Relaxed point defects in LiCu3P4Y8O8 (Aem2)

Each is one defect in a periodic cell, named by the atoms that it adds and removes. Nearby atoms may have rearranged, and its site needn't be the most stable one. Unless it was free, the lattice is the bulk crystal's, which may come from another functional.

O in place of one Cu atom (Cu17Li6O49P24Y48, charge -2, atomic moments summing to 0.6 μB), loosely relaxed in r2SCAN:
144
Lattice="0 0 13.4279 0 -11.6309 6.714 14.0966 0 0" pbc="T T T"
O 7.041 -1.119 1.066
Y 2.138 -0.084 1.142
O 9.718 -0.02 1.142
P 0.048 -1.931 2.244
P 7.05 -2.182 2.346
Cu 0.015 -3.871 3.348
Y 4.874 -3.822 3.333
Y 4.926 -0.021 3.302
O 2.638 -3.928 3.392
Y 9.194 -3.868 3.353
O 11.435 -3.862 3.352
Y 12.022 -5.811 4.44
Y 2.109 -1.92 4.396
Y 2.062 -5.826 4.503
O 4.342 -5.829 4.497
Cu 7.046 -5.798 4.502
O 9.774 -5.817 4.507
Cu 7.022 -1.874 4.492
O 9.76 -1.931 4.498
Y 12.032 -1.926 4.495
O 4.335 -1.926 4.601
P 14.075 -7.766 5.599
P 7.053 -7.727 5.614
P 14.081 -3.877 5.591
P 7.057 -3.841 5.559
P 14.089 0.001 5.584
Li 0.409 -9.706 6.719
O 2.53 -9.683 6.713
Y 4.955 -9.701 6.706
Y 9.079 -9.741 6.718
O 11.38 -9.712 6.72
O 2.653 -5.817 6.725
Y 4.924 -5.817 6.703
Y 9.213 -5.822 6.717
O 11.559 -5.816 6.731
Li 13.732 -5.82 6.718
Li 0.398 -1.935 6.702
Y 4.863 -1.927 6.748
Y 9.172 -1.926 6.705
O 11.434 -1.934 6.722
O 2.509 -1.935 6.751
Y 11.978 -11.597 7.838
O 4.368 -11.528 7.804
O 4.351 -7.758 7.82
Y 11.985 -7.823 7.832
Y 2.096 -7.719 7.837
O 9.735 -7.741 7.827
Y 2.075 -3.924 7.849
O 4.331 -3.869 7.823
Cu 7.05 -3.868 7.792
O 9.757 -3.884 7.819
Y 12.013 -3.82 7.848
Cu 7.049 -0.012 7.837
Cu 7.053 -7.754 7.857
Y 12.01 -0.048 7.854
P 7.061 -9.731 8.942
P 7.045 -5.787 8.933
P 7.056 -1.952 8.939
P 14.041 -9.686 8.952
P 0.031 -5.806 8.965
P 14.047 -1.931 8.958
Cu 0 -11.618 10.058
O 2.676 -11.559 10.096
Y 9.146 -11.617 10.065
O 11.411 -11.624 10.071
O 2.671 -7.755 10.059
Y 4.938 -7.767 10.061
Y 9.151 -7.744 10.071
O 11.414 -7.748 10.063
Cu 14.084 -7.748 10.062
O 2.672 -3.867 10.071
Y 4.921 -3.851 10.078
Y 9.166 -3.859 10.081
O 11.413 -3.865 10.078
Cu 14.087 -3.859 10.075
Y 2.08 -5.812 11.144
Y 2.076 -9.678 11.21
O 4.363 -9.673 11.197
Cu 7.041 -9.662 11.19
O 9.751 -9.685 11.208
Y 12.007 -9.689 11.154
O 4.339 -5.813 11.188
Cu 7.03 -5.771 11.173
O 9.738 -5.802 11.186
Y 12.025 -5.811 11.206
Y 2.103 -1.922 11.21
O 4.389 -1.928 11.175
Cu 7.026 -1.918 11.181
O 9.716 -1.929 11.231
Y 11.975 -1.923 11.186
P 7.06 -11.592 12.324
P 7.046 -7.716 12.283
P 14.082 -7.743 12.302
P 7.044 -3.855 12.346
P 14.092 -3.866 12.306
O 2.651 -9.692 13.429
Y 4.927 -9.693 13.412
Y 9.21 -9.689 13.426
O 11.561 -9.693 13.437
Li 13.749 -9.691 13.421
Li 0.404 -5.795 13.428
O 2.51 -5.832 13.41
Y 4.862 -5.841 13.407
Y 9.17 -5.808 13.416
O 11.433 -5.809 13.413
O 2.694 -1.919 13.372
O 11.556 -1.923 13.446
Li 13.756 -1.926 13.424
Y 5.044 -1.871 13.516
Y 9.023 -1.874 13.474
O 4.333 -11.625 14.538
O 9.757 -11.61 14.533
Cu 7.052 -7.765 14.494
O 9.77 -7.761 14.526
O 4.321 -7.749 14.53
Y 12.021 -7.696 14.545
O 4.345 -3.995 14.505
O 9.755 -3.884 14.528
Y 11.996 -3.901 14.54
Y 2.079 -11.581 14.568
Y 2.07 -7.798 14.553
Cu 7.016 -4.042 14.585
Y 2.132 -3.767 14.564
P 7.048 -9.676 15.6
P 0.028 -9.693 15.676
P 7.072 -5.911 15.704
P 14.048 -5.816 15.67
O 2.674 -11.617 16.789
Y 4.948 -11.615 16.802
Y 9.139 -11.609 16.803
O 11.41 -11.62 16.796
Cu 14.086 -11.628 16.789
O 11.431 -7.752 16.774
Cu 14.083 -7.753 16.789
O 2.657 -7.745 16.772
Y 4.915 -7.723 16.78
Y 9.178 -7.744 16.783
Cu 7.037 -9.589 17.81
Y 2.095 -9.686 17.876
O 4.347 -9.664 17.905
O 9.732 -9.674 17.896
Y 12.005 -9.69 17.941
P 7.045 -11.519 18.888
P 14.086 -11.623 19.019

P in place of one Li atom (Cu18Li5O48P25Y48, charge +2), loosely relaxed in r2SCAN:
144
Lattice="0 0 13.4279 0 -11.6309 6.714 14.0966 0 0" pbc="T T T"
O 9.676 -0.053 1.132
Y 2.193 -0.004 1.093
O 4.412 -0.021 1.125
Cu 7.041 -0.016 1.13
P 0.038 -1.95 2.234
P 7.042 -1.951 2.247
Cu 0.011 -3.881 3.346
O 2.678 -3.873 3.345
Y 4.94 -3.87 3.35
O 11.415 -3.864 3.342
Y 9.15 -3.851 3.352
Y 9.134 -0.01 3.379
Y 11.952 -5.778 4.426
Y 2.095 -1.926 4.429
Y 2.141 -5.796 4.478
O 4.379 -5.8 4.466
Cu 7.057 -5.8 4.47
O 9.727 -5.791 4.483
O 4.341 -1.935 4.499
Cu 7.028 -1.937 4.485
O 9.756 -1.928 4.484
Y 12.023 -1.929 4.48
P 7.048 -7.737 5.59
P 7.051 -3.866 5.598
P 14.095 -3.949 5.588
P 7.049 0.001 5.6
P 0.09 -7.844 5.674
O 2.802 -9.691 6.718
Y 5.009 -9.69 6.721
Y 9.009 -9.689 6.708
O 11.172 -9.686 6.722
P 13.972 -9.719 6.703
O 11.548 -5.852 6.704
Li 13.694 -5.872 6.735
O 2.69 -5.83 6.701
Y 4.961 -5.8 6.706
Y 9.167 -5.795 6.709
Li 0.315 -1.939 6.702
O 2.509 -1.938 6.717
Y 4.885 -1.938 6.712
Y 9.17 -1.936 6.704
O 11.462 -1.936 6.715
Y 11.868 -11.577 7.834
Y 11.867 -7.801 7.843
Y 2.194 -7.75 7.816
O 4.413 -7.73 7.844
Cu 7.04 -7.733 7.844
Y 2.096 -3.942 7.825
O 4.34 -3.86 7.811
Cu 7.047 -3.867 7.829
O 9.762 -3.888 7.808
Y 12 -3.841 7.836
O 4.337 -0.019 7.817
Cu 7.046 -0.004 7.825
O 9.675 -7.695 7.851
Y 11.996 -0.041 7.854
P 0.045 -9.684 8.891
P 0.032 -5.807 8.949
P 7.057 -1.935 8.944
P 7.052 -9.688 8.968
P 7.041 -5.793 8.962
P 14.064 -1.887 9.011
Cu -0.001 -11.598 9.963
O 11.41 -11.605 10.045
Cu 0 -7.773 9.98
O 2.687 -11.615 10.055
Y 4.948 -11.629 10.084
O 2.688 -7.768 10.061
Y 4.948 -7.751 10.089
O 11.408 -7.78 10.052
Y 9.134 -7.74 10.097
Cu 0.012 -3.871 10.057
O 2.676 -3.885 10.058
Y 4.938 -3.881 10.063
Y 9.153 -3.898 10.066
O 11.418 -3.89 10.056
Y 4.957 -0.016 10.058
Y 9.13 -0.009 10.065
Y 2.095 -5.826 11.149
Y 11.958 -1.976 11.139
Y 2.127 -9.693 11.227
O 4.371 -9.692 11.215
Cu 7.056 -9.689 11.207
O 9.733 -9.692 11.235
Y 11.958 -9.695 11.191
O 4.341 -5.814 11.219
Cu 7.029 -5.812 11.201
O 9.755 -5.821 11.202
Y 12.022 -5.824 11.199
Y 2.14 -1.961 11.19
O 4.381 -1.953 11.18
Cu 7.057 -1.951 11.182
O 9.731 -1.96 11.198
P 14.091 -11.618 12.218
P 14.091 -7.766 12.223
P 7.049 -7.745 12.316
P 7.052 -3.878 12.313
P 14.095 -3.816 12.298
P 7.048 -0.009 12.304
O 2.653 -9.692 13.448
Y 4.938 -9.691 13.434
Y 9.19 -9.691 13.447
O 11.559 -9.692 13.448
Li 13.78 -9.694 13.416
Li 0.317 -5.812 13.427
O 2.508 -5.814 13.438
Y 4.886 -5.814 13.431
Y 9.169 -5.815 13.42
O 11.46 -5.817 13.434
Y 4.964 -1.951 13.419
Y 9.168 -1.955 13.421
O 2.694 -1.927 13.416
O 11.548 -1.903 13.42
Li 13.693 -1.892 13.447
O 9.762 -11.625 14.542
O 9.761 -7.76 14.546
O 4.334 -7.735 14.536
Cu 7.044 -7.747 14.541
O 4.343 -3.893 14.528
Cu 7.047 -3.884 14.543
O 9.762 -3.864 14.523
Y 2.102 -3.811 14.541
Y 2.101 -11.595 14.57
Y 2.099 -7.793 14.575
Y 11.996 -7.716 14.573
Y 11.996 -3.915 14.552
P 7.04 -9.689 15.646
P 0.015 -9.69 15.693
P 14.06 -5.88 15.738
P 7.055 -5.811 15.66
O 2.693 -11.629 16.792
O 11.406 -11.625 16.816
O 2.688 -7.761 16.8
O 11.406 -7.763 16.821
Y 4.955 -7.739 16.775
Y 9.13 -7.746 16.78
Cu 14.087 -11.579 16.876
Cu 14.084 -7.811 16.903
Y 2.211 -9.699 17.93
O 4.421 -9.694 17.884
Cu 7.022 -9.692 17.885
O 9.664 -9.694 17.863
Y 11.87 -9.696 17.935
P 0.1 -11.586 19.066

P in place of one Li atom (Cu18Li5O48P25Y48, charge -2), loosely relaxed in r2SCAN:
144
Lattice="0 0 13.4279 0 -11.6309 6.714 14.0966 0 0" pbc="T T T"
O 4.354 -0.004 1.118
Cu 7.057 -0.007 1.114
O 9.769 -0.02 1.115
P 0.032 -1.922 2.229
P 7.049 -1.938 2.233
Cu 0.002 -3.857 3.346
O 2.678 -3.878 3.342
O 11.417 -3.877 3.348
Y 9.176 -0.016 3.346
Y 4.923 -3.895 3.355
Y 9.172 -3.879 3.356
O 11.398 -0.015 3.391
Cu 14.092 -0.108 3.479
Y 12.038 -5.836 4.422
Y 2.105 -1.944 4.429
Y 2.044 -5.843 4.478
O 4.354 -5.823 4.471
Cu 7.064 -5.816 4.471
O 9.757 -5.824 4.489
O 4.358 -1.953 4.486
O 9.726 -1.96 4.477
Y 12.009 -1.951 4.494
Cu 7.027 -1.944 4.471
P 0.014 -7.741 5.432
P 7.059 -7.748 5.584
P 7.044 -3.88 5.592
P 14.094 -3.9 5.573
P 7.045 -0.005 5.592
P 14.09 -0.037 5.682
O 2.819 -9.683 6.656
Y 4.968 -9.691 6.7
Y 9.126 -9.691 6.699
O 11.281 -9.682 6.674
Li 13.76 -5.858 6.682
O 2.654 -5.826 6.7
Y 4.915 -5.832 6.706
Y 9.234 -5.829 6.714
O 11.573 -5.82 6.709
Li 0.394 -1.992 6.701
O 2.552 -1.963 6.708
Y 4.888 -1.95 6.707
Y 9.154 -1.953 6.699
O 11.41 -1.961 6.704
P 0.007 -9.553 7.318
Y 2.002 -11.54 7.765
Y 12.093 -11.504 7.809
Y 2.033 -7.797 7.78
Y 12.061 -7.841 7.833
O 4.379 -7.742 7.834
Cu 7.059 -7.745 7.829
O 9.739 -7.727 7.837
Y 2.088 -3.955 7.832
O 4.345 -3.875 7.818
Cu 7.045 -3.88 7.825
O 9.752 -3.899 7.819
Y 12.017 -3.851 7.827
Y 12.014 -0.069 7.827
O 4.354 -0.03 7.809
Cu 7.047 -0.01 7.827
O 9.742 -0.008 7.808
P 7.048 -5.806 8.95
P 14.054 -1.996 8.91
P 7.053 -1.941 8.949
P 7.062 -9.69 8.951
P 0.032 -5.863 8.951
P 14.058 -9.72 9.421
Cu 0.002 -3.905 10.045
Cu 0.011 -0.042 9.969
O 2.67 -0.015 10.047
O 11.424 -0.008 10.04
O 2.687 -11.629 10.09
Y 4.914 -11.624 10.053
O 2.693 -7.758 10.094
Y 4.922 -7.757 10.059
Y 9.167 -7.737 10.07
O 11.393 -7.744 10.113
O 2.677 -3.882 10.054
Y 4.924 -3.859 10.074
Y 9.173 -3.874 10.073
O 11.42 -3.885 10.057
Y 4.913 -0.006 10.063
Cu 0.001 -7.681 10.213
Y 2.104 -5.814 11.146
Y 12.045 -1.926 11.141
Y 2.104 -9.699 11.245
O 4.383 -9.693 11.201
Cu 7.069 -9.694 11.191
O 9.712 -9.696 11.223
Y 11.959 -9.702 11.208
O 4.359 -5.799 11.207
Cu 7.027 -5.806 11.189
O 9.727 -5.792 11.194
Y 12.013 -5.808 11.211
Y 2.034 -1.922 11.204
O 4.35 -1.934 11.192
Cu 7.064 -1.936 11.189
O 9.76 -1.934 11.204
P 0.006 -0.048 12.179
P 7.046 -7.744 12.305
P -0.001 -3.88 12.278
P 7.045 -3.865 12.309
P 7.06 0.001 12.302
P 0.001 -7.74 12.411
Y 4.954 -9.697 13.42
Y 9.193 -9.695 13.443
Li 13.729 -9.704 13.431
Li 0.396 -5.78 13.415
O 2.553 -5.799 13.424
Y 4.886 -5.799 13.425
Y 9.155 -5.799 13.413
O 11.412 -5.802 13.418
O 2.636 -1.916 13.417
Y 4.897 -1.913 13.424
Y 9.25 -1.921 13.429
O 11.584 -1.933 13.422
Li 13.754 -1.927 13.395
O 2.7 -9.699 13.454
O 11.527 -9.694 13.467
Y 2.082 -11.593 14.547
Y 2.09 -7.803 14.541
O 4.357 -7.731 14.516
Cu 7.046 -7.745 14.539
O 9.741 -7.75 14.52
Y 12.01 -7.692 14.54
O 4.338 -3.871 14.53
Cu 7.046 -3.868 14.539
O 9.757 -3.854 14.533
Y 12.025 -3.908 14.545
Y 2.075 -3.798 14.546
P 0.044 -9.706 15.65
P 7.053 -9.69 15.647
P 14.053 -5.758 15.619
P 7.053 -5.805 15.659
Cu 0.012 -7.717 16.657
Y 9.181 -11.624 16.778
O 2.679 -7.751 16.755
Y 4.917 -7.752 16.774
Y 9.179 -7.764 16.775
O 11.421 -7.754 16.754
O 4.378 -9.695 17.843
Y 2.058 -9.694 17.921
Cu 7.04 -9.693 17.883
O 9.737 -9.694 17.855
Y 12.055 -9.694 17.922

P in place of one Li atom (Cu18Li5O48P25Y48, charge -4), loosely relaxed in r2SCAN:
144
Lattice="0 0 13.4279 0 -11.6309 6.714 14.0966 0 0" pbc="T T T"
O 9.765 -0.125 1.053
Cu 7.065 -0.01 1.111
P 0.042 -1.917 2.231
P 7.035 -1.938 2.23
O 2.678 -3.879 3.343
O 11.421 -3.888 3.342
Cu 0.01 -3.854 3.353
Y 4.922 -3.888 3.357
Y 9.171 -3.872 3.353
O 2.705 -0.004 3.384
O 11.425 -0.133 3.459
Cu 14.059 -0.107 3.49
Y 12.042 -5.843 4.418
Y 2.101 -1.94 4.427
Y 2.037 -5.85 4.488
O 4.351 -5.819 4.472
Cu 7.057 -5.814 4.47
O 9.756 -5.823 4.458
O 4.352 -1.959 4.492
O 9.708 -1.992 4.499
Y 11.997 -1.992 4.519
Cu 7.074 -1.933 4.463
P 0.019 -7.743 5.423
P 7.045 -7.747 5.586
P 0.016 -3.921 5.584
P 7.036 -3.875 5.588
P 7.025 -0.005 5.594
P 0.016 -0.042 5.689
O 11.295 -9.68 6.508
O 2.816 -9.684 6.658
Y 4.968 -9.691 6.7
Li 13.67 -5.892 6.7
O 2.663 -5.835 6.707
Y 4.919 -5.84 6.709
Y 9.254 -5.789 6.684
O 11.579 -5.777 6.683
Li 0.415 -2.001 6.702
O 2.553 -1.969 6.712
O 11.412 -1.962 6.721
Y 4.889 -1.95 6.706
Y 9.151 -1.947 6.697
Y 9.182 -9.692 6.811
P 0.012 -9.59 7.343
O 4.358 -11.628 7.835
Y 1.995 -11.541 7.778
Y 2.022 -7.804 7.788
O 4.375 -7.749 7.837
Cu 7.073 -7.742 7.826
O 9.73 -7.618 7.784
Y 2.085 -3.968 7.831
O 4.341 -3.879 7.815
Cu 7.039 -3.881 7.821
O 9.751 -3.881 7.828
Y 12.021 -3.852 7.831
Y 12.019 -0.07 7.817
O 4.351 -0.033 7.813
Cu 7.037 -0.009 7.83
O 9.741 -0.02 7.813
Y 12.035 -11.386 7.896
Y 12.003 -7.955 7.923
P 7.031 -5.807 8.946
P 14.058 -1.998 8.907
P 7.04 -1.943 8.948
P 7.069 -9.691 8.952
P 0.042 -5.859 8.952
P 0.01 -9.708 9.436
Y 9.233 -11.545 9.994
Y 9.217 -7.842 10.012
Cu 0.018 -0.036 9.959
O 2.672 -0.013 10.046
O 11.427 -0.019 10.023
Y 4.927 -11.626 10.054
O 2.705 -7.751 10.098
Y 4.931 -7.758 10.059
Cu 0.01 -3.901 10.054
O 2.68 -3.878 10.055
Y 4.924 -3.863 10.073
Y 9.172 -3.881 10.065
O 11.425 -3.872 10.055
Y 4.913 -0.003 10.069
Cu 14.073 -7.668 10.224
O 11.414 -7.625 10.187
Y 11.912 -9.698 11.1
Y 2.101 -5.815 11.144
Y 12.043 -1.919 11.135
Y 2.11 -9.698 11.249
O 4.384 -9.692 11.199
Cu 7.084 -9.695 11.197
O 4.352 -5.794 11.208
Cu 7.069 -5.818 11.18
O 9.713 -5.754 11.213
Y 12.006 -5.765 11.233
Y 2.03 -1.912 11.214
O 4.348 -1.936 11.194
Cu 7.059 -1.939 11.188
O 9.754 -1.938 11.178
O 9.689 -9.698 11.352
P 0.01 -0.038 12.171
P 7.03 -7.746 12.305
P 0.023 -3.856 12.291
P 7.034 -3.873 12.304
P 7.051 0 12.302
P 0.023 -7.733 12.418
Y 4.966 -9.695 13.418
Li 13.661 -9.703 13.398
Li 0.42 -5.769 13.416
O 2.556 -5.792 13.427
Y 4.886 -5.802 13.421
Y 9.152 -5.81 13.405
O 11.415 -5.799 13.431
Y 9.263 -1.962 13.405
O 11.58 -2 13.384
O 2.651 -1.909 13.421
Y 4.905 -1.907 13.428
Li 13.662 -1.89 13.411
O 2.718 -9.699 13.457
Y 9.208 -9.693 13.486
O 11.545 -9.694 13.483
Y 2.082 -11.589 14.542
Y 2.09 -7.806 14.536
O 4.355 -7.727 14.519
Cu 7.035 -7.746 14.541
O 9.742 -7.735 14.527
Y 12.017 -7.691 14.529
O 4.336 -3.871 14.528
Cu 7.042 -3.871 14.536
O 9.75 -3.88 14.54
Y 12.024 -3.91 14.548
Y 2.073 -3.784 14.547
P 0.062 -9.704 15.624
P 14.061 -5.752 15.617
P 7.027 -9.69 15.654
P 7.04 -5.806 15.658
Cu 0.023 -7.718 16.646
O 11.428 -7.742 16.735
Y 9.178 -11.629 16.773
Y 4.919 -7.756 16.782
Y 9.178 -7.76 16.772
O 2.683 -7.75 16.753
O 4.363 -9.695 17.846
O 9.707 -9.694 17.781
Y 2.048 -9.694 17.926
Cu 7.091 -9.693 17.898
Y 12.034 -9.693 17.874

P in place of one Li atom (Cu18Li5O48P25Y48, charge +1, atomic moments summing to 0.6 μB), relaxed in r2SCAN:
144
Lattice="0 0 13.4279 0 -11.6309 6.714 14.0966 0 0" pbc="T T T"
O 4.399 -0.022 1.129
Cu 7.05 -0.015 1.129
O 9.7 -0.046 1.13
P 0.035 -1.943 2.234
P 7.044 -1.949 2.246
Cu 0.01 -3.877 3.345
O 2.678 -3.875 3.344
O 11.412 -3.87 3.346
Cu 0 -0.001 3.314
Y 4.936 -3.874 3.354
Y 9.153 -3.856 3.357
Y 9.146 -0.01 3.374
Y 11.972 -5.791 4.431
Y 2.09 -1.932 4.431
Y 2.113 -5.803 4.485
O 4.37 -5.804 4.469
Cu 7.058 -5.804 4.472
O 9.734 -5.801 4.487
O 4.341 -1.934 4.496
Cu 7.026 -1.937 4.484
O 9.749 -1.933 4.484
Y 12.023 -1.938 4.487
P 0.041 -7.774 5.607
P 7.053 -7.738 5.591
P 7.049 -3.868 5.598
P 14.095 -3.924 5.584
P 7.046 0.001 5.598
P 14.09 -0.002 5.554
O 2.843 -9.691 6.705
Y 5.016 -9.69 6.718
Y 9.044 -9.69 6.708
O 11.21 -9.689 6.712
P 14.063 -9.71 6.71
O 2.679 -5.839 6.706
Y 4.949 -5.809 6.706
Y 9.183 -5.801 6.712
O 11.552 -5.843 6.715
Li 13.691 -5.849 6.731
Li 0.33 -1.952 6.707
O 2.524 -1.942 6.719
Y 4.884 -1.944 6.713
Y 9.164 -1.94 6.704
O 11.444 -1.939 6.715
Y 2.152 -11.608 7.8
Y 11.917 -11.562 7.839
Y 2.154 -7.777 7.804
Y 11.916 -7.82 7.843
O 4.4 -7.728 7.846
Cu 7.05 -7.736 7.842
O 9.699 -7.703 7.847
Y 2.091 -3.947 7.826
O 4.339 -3.869 7.815
Cu 7.045 -3.871 7.829
O 9.756 -3.889 7.815
Y 12 -3.838 7.839
O 4.338 -0.019 7.816
Cu 7.044 -0.004 7.826
Y 12 -0.042 7.846
P 7.053 -1.936 8.946
P 7.057 -9.688 8.966
P 14.083 -9.685 9.021
P 0.032 -5.813 8.953
P 7.043 -5.797 8.96
P 14.06 -1.913 8.988
Cu 0 -7.744 10.039
O 2.679 -11.616 10.056
Y 4.936 -11.625 10.077
O 11.41 -11.62 10.06
O 2.681 -7.766 10.058
Y 4.938 -7.758 10.08
O 11.408 -7.763 10.063
Y 9.145 -7.742 10.091
Cu 0.011 -3.875 10.062
O 2.678 -3.885 10.058
Y 4.937 -3.876 10.068
Y 9.153 -3.893 10.071
O 11.413 -3.888 10.059
O 2.687 0 10.079
Y 4.946 -0.012 10.06
Y 9.142 -0.002 10.064
Y 11.974 -1.963 11.143
Y 2.102 -9.691 11.219
O 4.364 -9.692 11.21
Cu 7.058 -9.69 11.204
O 9.734 -9.693 11.229
Y 11.974 -9.692 11.183
Y 2.093 -5.824 11.15
O 4.343 -5.816 11.211
Cu 7.027 -5.813 11.198
O 9.747 -5.816 11.199
Y 12.021 -5.817 11.205
Y 2.113 -1.955 11.196
O 9.734 -1.952 11.201
O 4.372 -1.949 11.183
Cu 7.057 -1.947 11.185
P 14.092 -7.754 12.274
P 7.046 -7.746 12.314
P 7.049 -3.876 12.312
P 14.095 -3.834 12.3
P 0.043 -0.013 12.297
P 7.053 -0.007 12.305
O 2.659 -9.694 13.442
Y 4.938 -9.691 13.429
Y 9.193 -9.69 13.444
O 11.548 -9.694 13.445
Li 13.782 -9.695 13.42
Li 0.333 -5.806 13.427
O 2.524 -5.81 13.437
Y 4.884 -5.81 13.428
Y 9.164 -5.813 13.418
O 11.443 -5.816 13.433
Y 9.186 -1.95 13.425
O 2.683 -1.915 13.418
Y 4.949 -1.942 13.421
O 11.552 -1.911 13.428
Li 13.683 -1.911 13.442
O 9.755 -11.626 14.536
O 9.756 -7.757 14.54
O 4.336 -7.734 14.533
Cu 7.043 -7.747 14.541
O 4.34 -3.886 14.53
Cu 7.045 -3.881 14.543
O 9.756 -3.865 14.529
Y 2.092 -3.804 14.541
Y 2.093 -11.592 14.568
Y 2.091 -7.797 14.569
Y 12.001 -7.716 14.563
Y 12 -3.919 14.554
P 7.043 -9.689 15.647
P 0.023 -9.691 15.683
P 14.057 -5.851 15.707
P 7.052 -5.81 15.661
O 11.407 -11.626 16.801
Cu 14.089 -11.6 16.817
O 2.684 -7.757 16.796
Y 9.143 -7.752 16.78
O 11.409 -7.761 16.805
Cu 14.088 -7.785 16.835
Y 4.945 -7.742 16.777
Y 2.176 -9.695 17.931
O 4.412 -9.694 17.872
Cu 7.029 -9.691 17.885
O 9.686 -9.693 17.868
Y 11.92 -9.695 17.931

P in place of one Li atom (Cu18Li5O48P25Y48, charge -1, atomic moments summing to 0.6 μB), loosely relaxed in r2SCAN:
144
Lattice="0 0 13.4279 0 -11.6309 6.714 14.0966 0 0" pbc="T T T"
O 4.373 -0.009 1.127
Cu 7.055 -0.011 1.119
O 9.743 -0.024 1.124
P 0.034 -1.929 2.232
P 7.048 -1.945 2.238
Cu 0.003 -3.865 3.345
O 2.676 -3.875 3.345
O 11.42 -3.873 3.348
Y 4.924 -3.891 3.352
Y 9.173 -3.874 3.352
Y 4.922 0 3.353
Y 9.167 -0.022 3.36
O 11.402 -0.012 3.379
Cu 0 -0.098 3.46
Y 12.027 -5.823 4.421
Y 2.099 -1.943 4.436
Y 2.056 -5.829 4.475
O 4.355 -5.816 4.474
Cu 7.064 -5.813 4.471
O 9.754 -5.816 4.49
O 4.353 -1.954 4.498
O 9.734 -1.959 4.487
Cu 7.028 -1.945 4.476
Y 12.017 -1.949 4.5
P 0.014 -7.725 5.459
P 7.057 -7.746 5.586
P -0.001 -3.889 5.578
P 7.047 -3.879 5.595
P 7.046 -0.003 5.592
P 14.091 -0.026 5.665
O 2.837 -9.698 6.661
Y 4.99 -9.692 6.7
Y 9.099 -9.691 6.696
O 11.257 -9.698 6.673
O 2.654 -5.837 6.698
Y 4.919 -5.834 6.707
Y 9.227 -5.828 6.716
O 11.57 -5.825 6.708
Li 13.757 -5.846 6.688
Li 0.388 -1.977 6.722
O 2.542 -1.963 6.72
O 11.421 -1.958 6.715
Y 4.884 -1.944 6.716
Y 9.16 -1.944 6.707
P 0.003 -9.628 7.154
Y 2.068 -11.574 7.792
Y 12.022 -11.534 7.83
Y 2.066 -7.809 7.773
Y 12.028 -7.85 7.815
O 4.378 -7.747 7.833
Cu 7.059 -7.743 7.832
O 9.741 -7.732 7.832
Y 2.091 -3.961 7.835
O 4.343 -3.88 7.813
Cu 7.046 -3.878 7.826
O 9.757 -3.899 7.815
Y 12.015 -3.851 7.836
Y 12.017 -0.063 7.838
O 4.346 -0.021 7.817
Cu 7.047 -0.007 7.825
P 0.034 -5.846 8.945
P 7.054 -1.939 8.948
P 7.062 -9.69 8.954
P 7.049 -5.805 8.95
P 14.057 -1.958 8.956
P 14.063 -9.734 9.32
Cu 0.008 -0.006 10.046
O 2.685 -11.626 10.083
O 2.682 -7.772 10.073
Y 4.92 -7.758 10.06
O 11.408 -7.757 10.087
Cu 0.003 -7.708 10.141
Y 9.172 -7.736 10.069
Cu 0.004 -3.898 10.05
O 2.677 -3.883 10.06
Y 4.926 -3.864 10.067
Y 9.171 -3.882 10.066
O 11.422 -3.885 10.063
O 2.671 -0.002 10.068
Y 4.922 -0.008 10.064
Y 2.1 -5.827 11.136
Y 12.022 -1.938 11.141
Y 2.098 -9.701 11.243
O 4.374 -9.694 11.198
Cu 7.069 -9.693 11.192
O 9.721 -9.695 11.216
Y 11.968 -9.701 11.201
O 4.352 -5.806 11.202
Cu 7.029 -5.809 11.188
O 9.737 -5.8 11.192
Y 12.02 -5.819 11.201
Y 2.061 -1.932 11.198
O 4.355 -1.94 11.192
Cu 7.064 -1.939 11.187
O 9.754 -1.941 11.207
P 7.047 -7.745 12.303
P 7.046 -3.87 12.308
P 14.095 -3.853 12.286
P 7.058 -0.002 12.302
P -0.001 -7.74 12.357
Y 4.945 -9.694 13.416
Y 9.199 -9.692 13.437
Li 13.739 -9.694 13.431
Li 0.391 -5.782 13.405
O 2.542 -5.797 13.418
Y 4.883 -5.809 13.423
Y 9.16 -5.808 13.413
O 11.421 -5.8 13.413
O 2.652 -1.91 13.416
Y 4.916 -1.921 13.427
Y 9.227 -1.927 13.434
O 11.571 -1.921 13.424
Li 13.742 -1.905 13.41
O 2.685 -9.697 13.455
O 11.538 -9.692 13.463
O 9.752 -11.629 14.53
Y 2.09 -7.795 14.542
O 9.747 -7.752 14.524
O 4.35 -7.733 14.521
Cu 7.045 -7.745 14.535
Y 12.009 -7.69 14.538
O 4.338 -3.878 14.524
Cu 7.047 -3.875 14.539
O 9.758 -3.858 14.526
Y 12.021 -3.909 14.548
Y 2.08 -3.798 14.548
Y 2.083 -11.593 14.558
P 7.051 -9.689 15.643
P 14.053 -5.776 15.628
P 0.039 -9.702 15.663
P 7.053 -5.809 15.66
Cu 0.01 -7.725 16.684
Y 9.172 -11.626 16.778
O 11.423 -11.628 16.777
O 2.679 -7.75 16.763
Y 9.168 -7.756 16.774
O 11.418 -7.755 16.76
Y 4.926 -7.744 16.773
O 4.392 -9.689 17.843
Y 2.102 -9.681 17.921
Cu 7.038 -9.692 17.881
O 9.719 -9.689 17.853
Y 12.008 -9.681 17.919
P 0.014 -11.62 18.973
